Relaxed structures: amorphous Sb17Ge9Se64Te10

A learned potential made each cell by melting and quenching, and DFT then relaxed it at 0 K.

A cell of the glass, with its volume free (Ge9Sb16Se62Te10), relaxed in r2SCAN+rVV10:
97
Lattice="14.5106 0 0 0 14.5106 0 0 0 14.5106" pbc="T T T"
Se 7.704 14.364 0.022
Se 6.929 10.291 0.42
Se 11.536 4.801 0.739
Sb 3.624 10.231 0.908
Se 4.263 12.807 0.995
Se 0.842 4.472 1.142
Se 0.673 0.593 1.179
Se 1.141 11.178 1.159
Se 11.376 10.7 1.54
Sb 12.696 1.343 1.676
Sb 6.531 4.59 1.674
Se 4.439 6.161 1.807
Se 12.551 8.688 1.897
Se 8.509 13.302 1.954
Se 9.763 2.357 2.054
Se 5.05 2.465 2.203
Ge 0.195 9.558 2.533
Se 1.437 7.54 2.832
Se 12.267 13.591 2.885
Se 11.483 5.558 3.002
Se 7.775 8.039 3.03
Sb 6.67 10.441 3.035
Sb 7.815 0.97 3.335
Se 4.18 9.807 3.381
Te 3.109 3.735 3.47
Sb 10.424 3.534 4.266
Se 2.469 1.522 4.638
Te 6.756 4.04 4.685
Se 14.437 10.542 4.675
Se 5.528 14.027 4.737
Se 12.75 2.24 4.775
Se 10.501 10.925 4.798
Ge 11.647 0.138 4.892
Se 0.489 4.787 5.099
Sb 12.374 9.024 5.214
Te 0.8 7.38 5.332
Ge 7.361 7.578 5.309
Se 9.323 0.387 5.421
Se 8.443 5.57 5.902
Se 5.108 7.481 6.081
Sb 4.548 1.494 6.225
Sb 7.025 12.798 6.506
Se 4.91 11.235 6.701
Se 8.221 9.174 6.855
Se 12.406 13.62 6.902
Ge 11.148 11.553 6.969
Te 1.188 13.933 7.072
Ge 0.84 4.526 7.48
Ge 5.94 9.225 7.489
Se 12.571 9.825 7.727
Se 3.095 5.147 7.846
Se 13.688 6.25 7.931
Se 3.46 0.007 8.067
Se 9.366 3.031 8.331
Se 6.63 0.013 8.405
Se 0.367 2.534 8.568
Te 12.133 3.013 8.602
Se 2.076 9.398 8.601
Se 9.406 11.715 8.596
Sb 9.231 0.549 8.974
Te 0.609 12.546 9.38
Te 6.094 3.466 9.638
Sb 3.877 11.077 9.601
Se 5.646 9.137 9.806
Se 12.079 0.99 10.126
Se 7.332 5.662 10.092
Te 3.486 4.026 10.155
Se 2.211 7.658 10.162
Se 13.515 6.376 10.29
Se 11.067 12.112 10.359
Se 11.212 5.852 10.463
Se 10.109 7.872 10.92
Se 0.792 14.484 11.059
Se 8.574 0.954 11.459
Se 13.885 9.775 11.466
Se 7.551 11.516 11.637
Se 4.842 13.883 11.769
Ge 1.578 9.006 12.03
Se 3.047 10.857 12.144
Se 14.278 2.809 12.31
Sb 9.487 13.124 12.333
Sb 11.693 2.279 12.43
Ge 6.882 5.844 12.436
Te 13.307 11.973 12.712
Se 5.274 7.526 12.873
Sb 2.59 14.012 13.044
Se 9.958 7.896 13.272
Se 3.124 2.069 13.358
Se 6.007 3.869 13.377
Sb 6.093 12.49 13.644
Se 8.872 5.864 13.731
Se 11.245 10.805 13.726
Sb 3.704 5.691 13.803
Se 11.77 0.169 13.936
Se 1.723 7.693 13.995
Ge 1.009 2.48 14.324
Te 13.63 5.917 14.352

A cell of the glass, with its volume free (Ge9Sb18Se66Te10), relaxed in r2SCAN+rVV10:
103
Lattice="14.6832 0 0 0 14.6832 0 0 0 14.6832" pbc="T T T"
Se 14.283 2.746 0.028
Te 9.857 5.752 0.099
Se 5.996 5.825 0.153
Se 14.189 5.055 0.532
Te 2.093 6.609 0.583
Se 4.11 8.236 0.636
Te 7.877 13.33 0.606
Se 11.03 8.098 0.848
Se 10.439 13.665 1.032
Te 10.784 1.665 1.317
Sb 14.093 8.672 1.254
Se 0.368 12.474 1.499
Te 2.608 2.072 1.655
Se 4.979 1.394 1.783
Se 4.81 11.598 1.916
Se 11.085 4.507 2.042
Se 8.04 10.101 2.443
Se 7.344 3.54 2.492
Sb 2.963 9.885 2.566
Se 14.386 14.423 2.755
Ge 9.852 8.556 2.854
Se 14.156 10.694 2.878
Ge 14.44 5.157 3.014
Se 3.597 3.977 3.328
Ge 9.155 4.62 3.446
Se 7.442 13.691 3.425
Se 1.706 0.525 3.616
Se 2.028 5.751 3.632
Se 13.657 7.335 3.592
Se 13.484 3.3 3.916
Sb 4.664 13.08 4.064
Te 11.235 13.422 4.133
Se 8.861 6.86 4.188
Se 4.407 8.47 4.188
Se 11.116 9.95 4.294
Te 8.854 11.499 4.406
Se 10.514 1.212 4.649
Sb 7.919 1.547 4.914
Se 2.382 11.579 4.871
Se 9.394 3.756 5.628
Se 5.573 5.313 5.746
Ge 4.023 10.122 5.826
Se 5.859 11.623 5.953
Te 13.896 1.622 6.206
Se 4.634 1.316 6.319
Sb 1.128 8.201 6.383
Sb 3.636 3.781 6.542
Se 11.868 12.711 6.572
Se 8.104 8.722 6.748
Sb 10.759 8.19 6.975
Se 8.178 0.178 7.165
Se 13.833 13.887 7.249
Se 13.798 9.427 7.441
Se 12.513 3.415 7.568
Se 3.27 9.083 7.792
Se 0.633 6.12 7.86
Sb 5.852 6.319 8.153
Sb 8.434 10.88 8.175
Se 8.173 5.126 8.431
Sb 6.114 1.139 8.467
Sb 11.101 0.686 8.564
Se 11.373 6.37 8.849
Se 10.826 10.072 8.791
Se 4.435 4.255 9.034
Se 5.945 13.337 9.223
Se 1.307 2.76 9.274
Sb 13.663 7.491 9.385
Ge 13.686 3.197 9.635
Se 10.544 13.149 9.925
Se 9.157 1.873 9.988
Se 2.791 0.017 10.128
Se 6.957 10.051 10.168
Se 12.834 1.174 10.543
Se 1.527 9.851 10.48
Sb 1.965 4.967 10.749
Ge 8.343 4.946 10.765
Se 10.294 3.592 11.14
Se 13.857 4.98 11.188
Ge 4.697 13.813 11.16
Se 4.85 7.186 11.31
Se 14.197 12.812 11.533
Se 6.513 3.878 11.708
Sb 1.469 1.382 11.918
Sb 8.702 10.18 12.036
Sb 10.03 14.507 12.015
Se 8.736 6.934 12.057
Se 12.588 9.56 12.223
Ge 0.093 10.592 12.178
Sb 3.172 9.051 12.524
Se 5.647 0.809 12.552
Se 2.926 3.402 12.627
Se 4.431 11.987 12.597
Se 8.1 12.794 12.606
Se 1.338 7.154 12.825
Ge 6.523 7.254 12.97
Te 12.526 13.339 13.415
Se 12.109 2.324 13.905
Se 6.975 9.433 13.877
Se 11.857 10.852 14.031
Se 1.215 10.446 14.246
Te 7.415 3.741 14.26
Se 2.116 14.675 14.309
Sb 4.692 13.959 14.443

A cell of the glass, with its volume free (Ge9Sb16Se62Te10), relaxed in r2SCAN+rVV10:
97
Lattice="14.4087 0 0 0 14.4087 0 0 0 14.4087" pbc="T T T"
Se 6.289 11.073 0.392
Sb 10.505 7.224 0.637
Se 13.699 1.635 0.816
Se 8.709 4.358 0.797
Se 5.616 8.837 0.829
Se 10.438 12.913 0.902
Se 3.943 5.854 1.015
Ge 10.97 3.619 1.106
Sb 0.501 10.574 1.098
Se 3.018 2.141 1.331
Se 12.418 5.516 1.267
Sb 5.19 3.491 1.372
Te 9.512 10.573 1.408
Se 3.423 12.805 1.695
Se 11.707 9.258 1.773
Se 6.326 0.364 1.926
Se 1.917 5.437 2.131
Se 1.097 12.918 2.23
Se 2.615 9.447 2.297
Ge 12.829 1.176 3.01
Sb 4.028 0.457 3.139
Se 10.945 2.647 3.291
Ge 1.852 7.477 3.314
Te 12.15 13.075 3.592
Sb 8.021 0.834 3.911
Se 13.993 7.586 3.925
Se 7.135 8.385 3.936
Se 9.873 6.282 4.093
Se 0.29 1.917 4.224
Se 7.594 3.396 4.217
Te 5.375 6.273 4.485
Sb 14.121 10.102 4.747
Te 4.788 11.005 4.75
Se 4.125 3.341 5.093
Se 11.492 9.841 5.087
Te 11.8 5.246 5.304
Se 3.213 7.386 5.323
Se 2.597 12.117 5.354
Se 6.544 0.275 5.948
Se 7.992 9.008 5.992
Se 13.185 12.989 6.044
Se 10.453 1.702 6.369
Sb 6.509 2.897 6.538
Se 9.274 12.508 6.605
Sb 14.035 2.135 6.744
Se 0.763 4.525 6.741
Sb 9.01 6.618 6.72
Se 6.155 6.016 6.839
Ge 11.419 11.47 6.768
Se 0.58 8.858 6.877
Ge 2.815 3.302 7.043
Se 11.676 6.835 7.233
Se 1.929 1.067 7.329
Se 9.422 3.578 7.378
Te 5.214 10.458 7.512
Ge 9.865 14.392 7.934
Te 3.002 12.022 8.054
Se 0.782 10.494 8.52
Se 4.73 0.059 8.932
Se 3.958 3.965 8.96
Se 11.677 10.587 8.997
Se 8.031 0.827 9.176
Se 8.928 7.643 9.368
Sb 9.102 10.361 9.497
Se 11.571 13.848 9.536
Sb 1.766 5.603 9.659
Te 6.353 7.775 9.919
Se 11.694 1.691 10.237
Se 0.123 3.553 10.191
Se 13.811 7.249 10.282
Sb 2.62 1.269 10.508
Se 0.873 13.648 10.46
Se 3.894 11.138 10.585
Ge 9.4 1.9 10.797
Ge 4.955 13.238 10.912
Se 8.831 4.184 11.103
Se 7.21 12.746 11.423
Te 3.349 8.043 11.456
Sb 0.699 9.212 11.601
Se 9.312 10.12 12.046
Se 2.595 5.64 12.099
Se 6.393 6.453 12.11
Sb 6.668 10.378 12.258
Te 1.021 2.841 12.482
Se 11.114 7.353 12.543
Se 3.906 0.128 12.607
Sb 13.379 6.078 12.601
Se 8.748 1.095 12.97
Se 13.251 11.798 13.005
Sb 1.018 13.47 13.045
Se 11.268 13.024 13.093
Ge 7.995 3.334 13.172
Se 5.645 3.491 13.19
Se 2.152 11.096 13.513
Se 0.369 7.911 13.855
Se 7.257 7.641 13.995
Se 11.621 1.824 14.11

A cell of the glass, with its volume free (Ge9Sb18Se66Te10), relaxed in r2SCAN+rVV10:
103
Lattice="14.7055 0 0 0 14.7055 0 0 0 14.7055" pbc="T T T"
Se 13.702 13.216 0.145
Se 2.516 0.5 0.195
Se 10.136 0.507 0.227
Se 7.337 12.993 0.192
Sb 14.566 8.66 0.33
Se 5.214 6.304 0.495
Se 8.764 6.839 0.909
Se 13.751 4.371 1.479
Se 5.907 9.735 1.521
Se 5.901 1.33 1.568
Se 2.923 4.145 1.639
Se 2.104 8.319 1.608
Te 12.231 0.498 1.667
Te 13.73 11.507 2.049
Ge 3.894 0.178 2.121
Se 9.567 3.199 2.462
Se 11.079 8.703 2.487
Se 4.303 12.579 2.471
Ge 6.643 12.93 2.478
Sb 1.124 2.411 2.634
Sb 10.829 6.071 2.581
Sb 6.682 6.914 2.617
Sb 1.466 6.089 2.915
Se 1.327 11.671 3.092
Se 6.285 4.383 3.241
Se 7.13 0.376 3.366
Se 11.456 2.318 3.551
Se 7.871 11.263 3.652
Se 2.998 1.126 4.073
Se 10.993 12.492 4.081
Ge 8.355 4.111 4.321
Sb 12.763 9.204 4.378
Se 14.166 0.157 4.524
Se 3.477 6.347 4.531
Se 9.295 6.288 4.668
Se 0.394 3.68 4.842
Se 13.685 6.801 4.758
Sb 1.257 13.14 5.274
Ge 12.573 13.444 5.571
Sb 9.196 13.677 5.582
Ge 6.913 10.896 5.869
Se 8.329 2.644 6.144
Se 4.846 11.966 6.176
Se 6.613 8.587 6.253
Se 11.366 9.008 6.552
Se 14.032 11.913 6.613
Te 2.097 3.363 6.711
Sb 2.097 6.927 6.725
Se 2.105 9.513 6.694
Se 11.838 4.692 6.802
Sb 5.816 3.125 6.921
Se 11.157 0.002 6.958
Se 8.746 11.655 7.169
Sb 12.843 7.011 7.41
Se 5.327 0.625 7.497
Se 1.448 1.162 7.834
Se 4.377 6.291 7.836
Te 8.675 8.126 7.934
Sb 4.16 10.298 8.101
Se 13.969 1.66 8.58
Se 8.521 0.355 8.902
Se 11.636 3.752 8.944
Se 2.381 11.885 9.202
Se 9.29 3.859 9.309
Se 11.6 11.594 9.32
Se 6.194 3.657 9.413
Se 0.573 5.73 9.603
Se 11.075 7.536 9.65
Se 14.25 9.305 9.785
Sb 6.173 0.794 9.946
Se 5.993 12.729 10.104
Se 7.494 7.286 10.167
Sb 4.382 5.937 10.403
Ge 9.491 5.946 10.379
Te 9.479 10.971 10.468
Se 10.116 0.074 10.634
Se 2.218 4.397 10.653
Ge 3.793 12.834 10.837
Se 14.68 13.079 10.766
Se 14.146 2.094 10.877
Ge 0.787 7.682 11.02
Se 3.107 8.211 11.035
Se 2.971 0.359 11.165
Sb 13.182 11.029 11.442
Te 13.205 0.006 12.076
Se 9.409 13.124 12.077
Te 10.297 9.114 12.492
Se 10.273 5.66 12.663
Se 6.659 9.411 12.708
Se 14.518 6.855 13.018
Se 4.522 3.339 13.056
Se 3.966 11.91 13.078
Sb 4.521 0.674 13.218
Se 0.877 10.224 13.185
Sb 7.735 5.567 13.473
Te 10.503 2.821 13.669
Te 2.279 4.406 13.661
Se 7.868 3.025 13.839
Se 1.803 12.273 13.991
Sb 4.544 8.703 14.227
Se 9.835 10.607 14.483
Te 13.689 2.417 14.619
Ge 7.425 10.615 14.576

A cell of the glass, with its volume free (Ge9Sb16Se62Te10), relaxed in r2SCAN+rVV10:
97
Lattice="14.4768 0 0 0 14.4768 0 0 0 14.4768" pbc="T T T"
Se 2.058 3.395 0.106
Te 13.474 9.881 0.135
Te 13.893 12.631 0.146
Sb 6.901 0.761 0.214
Se 10.227 9.837 0.395
Sb 6.256 11.408 0.615
Se 7.266 6.837 0.717
Se 13.249 4.473 1.105
Te 4.453 9.409 1.651
Se 11.935 12.882 1.758
Se 8.623 14.232 1.879
Se 8.875 10.23 2.395
Se 3.673 5.05 2.55
Se 2.601 1.249 2.644
Se 11.176 7.383 2.626
Sb 2.362 11.759 2.587
Te 1.524 7.548 2.74
Se 6.233 2.242 2.943
Se 13.334 1.751 3.065
Se 9.816 3.95 3.354
Sb 7.61 7.236 3.365
Ge 4.032 2.937 3.57
Se 5.943 13.061 3.603
Se 0.903 9.811 3.674
Se 5.444 8.72 3.915
Ge 10.447 9.232 3.924
Ge 0.774 0.761 4.122
Se 0.377 12.912 4.073
Se 11.649 0.589 4.234
Se 12.53 6.471 4.299
Ge 7.708 3.507 4.368
Se 3.833 12.642 4.591
Sb 3.061 6.327 4.772
Se 12.129 10.631 4.764
Se 6.642 5.468 5.119
Ge 10.616 2.526 5.165
Sb 7.24 11.38 5.211
Se 0.891 4.899 5.256
Se 9.11 8.622 5.746
Se 4.175 2.929 5.925
Se 9.175 12.931 6.01
Se 8.463 2.068 6.103
Sb 10.799 5.865 6.207
Se 0.805 1.125 6.452
Ge 1.882 3.22 6.54
Se 2.586 9.211 6.451
Se 12.094 3.595 6.643
Sb 0.563 10.948 6.791
Sb 10.746 11.06 6.925
Se 5.5 11.967 7.195
Se 12.639 12.964 7.324
Se 12.453 7.379 7.556
Se 5.894 8.324 7.783
Se 2.239 12.405 8.283
Se 5.96 2.294 8.738
Te 3.492 8.941 8.838
Te 4.141 0.596 8.868
Se 1.996 3.428 8.902
Se 14.101 9.864 9.019
Sb 4.275 4.646 9.28
Te 7.588 9.271 9.337
Te 6.861 12.017 9.306
Se 2.39 6.778 9.424
Ge 13.372 12.067 9.392
Se 8.937 2.306 9.691
Se 9.485 6.188 9.718
Ge 11.743 6.903 9.741
Se 12.461 1.47 9.799
Se 0.767 13.525 9.805
Se 10.974 3.051 10.606
Se 13.269 5.329 10.742
Se 11.801 12.372 11.129
Se 3.798 0.383 11.297
Se 11.974 8.526 11.548
Se 4.005 3.602 11.628
Se 12.833 14.464 11.614
Sb 7.27 2.141 11.659
Sb 3.92 11.993 11.746
Se 6.854 5.443 11.756
Se 1.366 11.434 12.054
Sb 8.87 7.073 12.164
Se 4.548 9.42 12.195
Se 7.633 14.053 12.451
Sb 2.071 5.114 12.598
Ge 12.411 6.437 12.658
Se 6.71 10.127 12.807
Te 0.626 1.714 13.411
Se 9.402 11.51 13.504
Se 10.441 5.541 13.593
Te 1.608 9.409 13.703
Se 3.728 6.683 13.809
Se 8.429 2.774 13.975
Se 12.751 2.912 13.989
Sb 5.784 5.021 14.136
Se 4.217 12.785 14.21
Se 14.08 6.421 14.371
Sb 10.348 13.879 14.464

A cell of the glass, with its volume free (Ge9Sb18Se66Te10), relaxed in r2SCAN+rVV10:
103
Lattice="14.613 0 0 0 14.613 0 0 0 14.613" pbc="T T T"
Te 8.336 3.914 0.019
Te 4.204 3.721 0.124
Se 6.51 12.51 0.439
Se 13.856 7.526 0.478
Sb 3.907 11.61 0.52
Se 2.783 0.111 0.58
Se 8.571 1.494 0.615
Se 11.536 6.819 0.565
Se 4.742 9.145 0.774
Se 0.897 10.969 0.777
Sb 0.397 13.579 0.882
Sb 11.966 2.458 1.008
Se 6.262 4.682 1.315
Se 14.462 2.406 1.858
Ge 10.365 9.982 2.027
Se 8.573 8.475 2.218
Se 5.759 1.178 2.58
Sb 1.997 7.989 2.706
Se 11.722 0.231 2.794
Ge 3.545 0.554 2.807
Se 3.249 5.714 2.898
Se 9.365 11.974 2.887
Se 4.025 9.606 3.132
Sb 7.109 10.567 3.127
Sb 11.507 6.778 3.185
Se 12.295 9.279 3.293
Se 13.891 5.754 3.383
Se 0.625 13.285 3.443
Se 10.302 3.455 4.044
Sb 14.221 1.069 4.061
Se 2.255 2.145 4.093
Se 3.59 13.216 4.209
Se 6.763 6.368 4.417
Sb 10.06 0.929 4.677
Te 6.172 13.48 4.661
Se 12.437 12.065 5.048
Se 1.112 8.165 5.143
Te 3.549 5.001 5.333
Te 13.362 4.457 5.57
Se 8.77 6.657 5.57
Se 7.332 9.727 5.618
Sb 10.224 10.523 5.581
Ge 9.201 4.347 5.969
Te 3.025 9.707 6.007
Se 5.126 6.835 6.099
Sb 3.611 1.006 6.442
Se 7.154 3.253 6.38
Se 11.747 0.99 6.694
Se 1.494 11.702 6.661
Se 11.818 7.334 6.804
Te 5.785 11.521 6.767
Ge 11.697 13.25 6.935
Se 9.442 12.522 7.105
Sb 13.823 10.35 7.176
Se 1.16 0.656 7.253
Se 0.388 5.286 7.311
Se 10.986 9.318 7.853
Se 10.416 4.078 7.977
Se 3.256 3.078 8.162
Se 4.354 13.587 8.314
Ge 13.566 6.862 8.403
Se 7.972 0.588 8.626
Se 13.182 12.522 8.647
Sb 8.073 3.305 8.868
Se 5.057 4.432 9.017
Sb 1.873 13.55 9.118
Se 7.569 6.788 9.169
Te 3.8 8.674 9.207
Se 0.041 8.787 9.247
Se 7.479 10.432 10.046
Se 9.714 14.471 10.124
Sb 5.555 0.886 10.245
Se 13.632 1.942 10.17
Se 12.747 5.611 10.241
Ge 6.187 8.46 10.247
Se 1.798 4.82 10.571
Se 11.34 7.339 11.016
Se 10.988 10.682 10.995
Sb 9.137 5.99 11.094
Se 2.584 0.719 11.178
Ge 1.113 2.576 11.176
Se 9.888 1.874 11.364
Se 4.854 4.138 11.378
Se 3.102 7.854 11.559
Se 6.403 13.659 11.825
Se 6.677 2.68 11.915
Sb 11.94 12.907 11.93
Ge 12.166 2.27 12.025
Se 14.563 12.85 12.095
Sb 8.757 10.549 12.345
Se 5.528 7.84 12.459
Se 3.426 11.737 12.548
Sb 1.111 10.579 12.777
Ge 1.36 5.235 12.879
Se 14.397 7.048 12.896
Te 8.318 7.771 13.144
Se 11.867 4.209 13.263
Se 0.946 2.987 13.522
Se 12.642 0.715 13.76
Te 6.262 0.274 14.152
Se 3.114 6.037 14.254
Se 11.125 10.161 14.387
Se 11.288 12.55 14.427
